Relaxed surfaces of Ba3Bi2O8 (R-3m)

Miller indices refer to the conventional cell with roughly a = 6.1 Å, c = 21.8 Å. A slab's termination, or an adsorbate's site, needn't be the most stable one. Unless it was free, the lattice is the bulk crystal's, which may come from another functional.

A (01-15) slab (12 Ba, 8 Bi and 32 O atoms), relaxed in r2SCAN with the first 20 atoms held:
52
Lattice="6.2149 0 0 3.1074 11.5155 0 0 0 28.8146" pbc="T T F"
O 3.107 3.198 12.14
Bi 6.215 8.068 12.619
Ba 6.215 3.558 12.737
Ba 3.107 5.833 12.703
Ba 3.107 10.453 12.72
Bi 3.107 1.322 12.821
O 6.215 6.193 13.3
O 1.472 0.991 13.916
O 4.743 0.991 13.916
O 6.215 9.313 14.165
O 3.107 7.4 14.65
O 1.472 4.207 14.899
O 4.743 4.207 14.899
O 3.107 10.52 15.514
Bi 3.107 3.876 15.994
Ba 6.215 1.64 16.077
Ba 6.215 6.26 16.095
Ba 6.215 10.88 16.112
Bi 3.107 8.645 16.196
O 3.107 2 16.675
O 6.215 3.805 8.437
O 1.806 1.045 8.531
O 4.409 1.045 8.531
O 6.215 7.472 8.655
Bi 6.215 0.81 9.305
Ba 3.107 3.182 9.338
Bi 6.215 5.574 9.341
Ba 6.215 10.329 9.273
O 3.107 10.289 9.499
Ba 3.107 7.73 9.559
O 1.696 5.419 10.418
O 4.519 5.419 10.418
O 6.215 1.492 11.19
O 6.215 11.355 11.492
O 4.552 8.393 11.564
O 7.878 8.393 11.564
O 3.107 5.358 17.323
O 4.771 8.321 17.25
O 7.659 8.321 17.25
O 6.215 3.706 17.625
O 4.804 11.294 18.397
O 7.626 11.294 18.397
O 6.215 6.424 19.315
Ba 6.215 8.983 19.255
Ba 3.107 2.015 19.476
Bi 6.215 4.388 19.51
Ba 3.107 6.384 19.541
Bi 3.107 11.14 19.474
O 3.107 9.242 20.159
O 1.806 4.153 20.283
O 4.409 4.153 20.283
O 6.215 1.393 20.377

A (11-20) slab (12 Ba, 8 Bi and 32 O atoms), relaxed in r2SCAN with the first 22 atoms held:
52
Lattice="8.0631 0 0 3.2728 9.6399 0 0 0 28.393" pbc="T T F"
Bi 5.855 0.906 12.643
O 7.633 1.789 12.643
O 4.437 2.31 12.643
Ba 1.808 2.902 12.643
Ba 5.668 4.82 12.643
Ba 9.528 6.738 12.643
O 6.899 7.33 12.643
O 3.703 7.85 12.643
Bi 5.481 8.734 12.643
O 3.302 4.593 14.115
O 8.034 5.046 14.115
O 2.366 0.226 14.278
O 8.97 9.413 14.278
Ba 0 0 15.75
Ba 3.86 1.918 15.75
O 1.231 2.51 15.75
O 6.099 3.031 15.75
Bi 7.876 3.914 15.75
Bi 3.46 5.726 15.75
O 5.237 6.609 15.75
O 10.105 7.13 15.75
Ba 7.476 7.722 15.75
O 3.679 4.44 8.113
O 7.657 5.2 8.113
Bi 7.852 3.75 9.426
Bi 3.484 5.89 9.426
O 6.426 2.335 9.582
O 4.91 7.304 9.582
Ba 3.882 2.319 9.651
O 1.31 2.473 9.691
O 10.026 7.167 9.691
Ba 7.454 7.321 9.651
Ba 0 0 9.935
O 2.374 0.346 11.084
O 3.47 4.721 11.095
O 7.866 4.919 11.095
O 8.962 9.294 11.084
O 2.198 0.099 17.298
O 3.294 4.474 17.309
O 8.042 5.166 17.309
O 9.138 9.541 17.298
Ba 5.668 4.82 18.458
O 4.358 2.347 18.702
Ba 1.786 2.501 18.742
Ba 9.55 7.139 18.742
O 6.978 7.293 18.702
O 7.305 2.485 18.812
O 4.031 7.155 18.812
Bi 5.879 1.07 18.967
Bi 5.457 8.57 18.967
O 1.989 0.38 20.28
O 9.347 9.26 20.28

A (10-11) slab (12 Ba, 8 Bi and 32 O atoms), relaxed in r2SCAN with the first 22 atoms held:
52
Lattice="8.0631 0 0 -3.2728 11.4696 0 0 0 26.2469" pbc="T T F"
O 2.826 5.555 11.481
O -2.842 11.29 11.481
O 3.626 0.258 11.763
O 4.761 2.975 11.763
O 6.021 5.993 11.763
O -0.907 8.709 11.763
O 0.03 3.355 12.009
O 2.425 9.09 12.009
Ba 6.255 0.755 12.084
Ba 0.587 6.49 12.084
Ba 2.395 2.367 13.123
Ba 4.79 8.102 13.123
O 4.761 1.379 14.238
Ba 6.598 3.979 14.163
O -0.907 7.114 14.238
Ba 0.93 9.714 14.163
O 0.03 1.76 14.483
O 1.164 4.477 14.483
O 2.425 7.495 14.483
O 3.559 10.211 14.483
O 4.36 4.914 14.766
O -1.308 10.649 14.766
Ba -0.006 0.022 8.578
O 4.979 4.753 9.022
O -0.903 10.644 9.008
Ba -1.508 7.201 9.159
Ba 4.137 1.664 9.252
O 6.733 2.047 9.437
O 1.637 2.22 9.394
O 0.973 7.901 9.436
O 4.398 8.728 9.391
O 2.392 10.975 9.439
O 0.11 5.261 9.46
Bi 0.092 3.368 10.002
Bi 2.49 9.031 9.996
Bi 4.587 4.825 10.962
Bi -1.046 10.533 11.001
Bi -3.104 11.406 15.246
Bi 2.598 5.645 15.285
Bi -0.969 7.101 16.245
Bi 4.696 1.439 16.251
O 6.213 2.569 16.811
O -0.987 5.208 16.787
O 0.452 8.423 16.81
O 1.521 10.964 16.807
O 2.788 1.741 16.856
O 5.548 8.249 16.853
Ba 3.049 8.805 16.995
Ba 0.631 3.268 17.087
O 2.206 5.716 17.225
O 4.816 11.295 17.239
Ba -0.871 10.447 17.669

A (11-23) slab (12 Ba, 8 Bi and 32 O atoms), relaxed in r2SCAN with the first 26 atoms held:
52
Lattice="8.0631 0 0 2.3952 10.4947 0 0 0 29.1219" pbc="T T F"
Ba 3.86 10.16 11.983
O 3.302 4.864 12.257
Bi 3.46 2.891 12.512
O 9.294 9.889 12.509
O 8.034 4.656 12.659
O 6.099 9.649 12.971
Ba 5.668 6.067 13.134
O 5.237 2.485 13.296
O 3.302 7.479 13.609
O 2.042 2.246 13.759
Bi 7.876 9.244 13.756
O 8.034 7.271 14.011
Ba 7.476 1.974 14.284
Ba 1.465 5.186 14.838
O 3.302 10.384 15.111
O 6.899 4.915 15.363
Bi 3.46 8.411 15.366
O 8.034 10.176 15.513
O 3.703 4.675 15.826
Ba 3.273 1.093 15.988
O 5.237 8.006 16.15
O 0.907 2.505 16.463
Bi 5.481 4.27 16.61
O 2.042 7.767 16.613
O 5.638 2.297 16.865
Ba 7.476 7.495 17.139
O 5.007 6.341 8.275
Ba 3.732 4.366 9.211
O 6.618 9.342 9.451
Bi 5.702 7.586 9.651
O 1.232 4.62 9.812
O 5.93 3.488 10.122
Ba 5.598 0.736 10.558
O 3.32 1.953 10.748
O 3.988 7.84 10.731
Bi 7.791 3.779 10.848
O 6.941 6.541 10.877
O 8.017 1.813 11.293
Ba 1.561 6.801 11.52
Ba 7.379 0.359 17.602
O 8.987 5.348 17.828
O 2 0.619 18.244
Bi 1.15 3.381 18.274
O 5.621 5.208 18.374
O 7.348 9.815 18.391
Ba 3.343 6.424 18.564
O 3.01 3.673 19
O 7.709 2.54 19.31
Bi 5.634 10.069 19.471
O 4.718 8.313 19.671
Ba 5.209 2.794 19.91
O 3.934 0.819 20.847
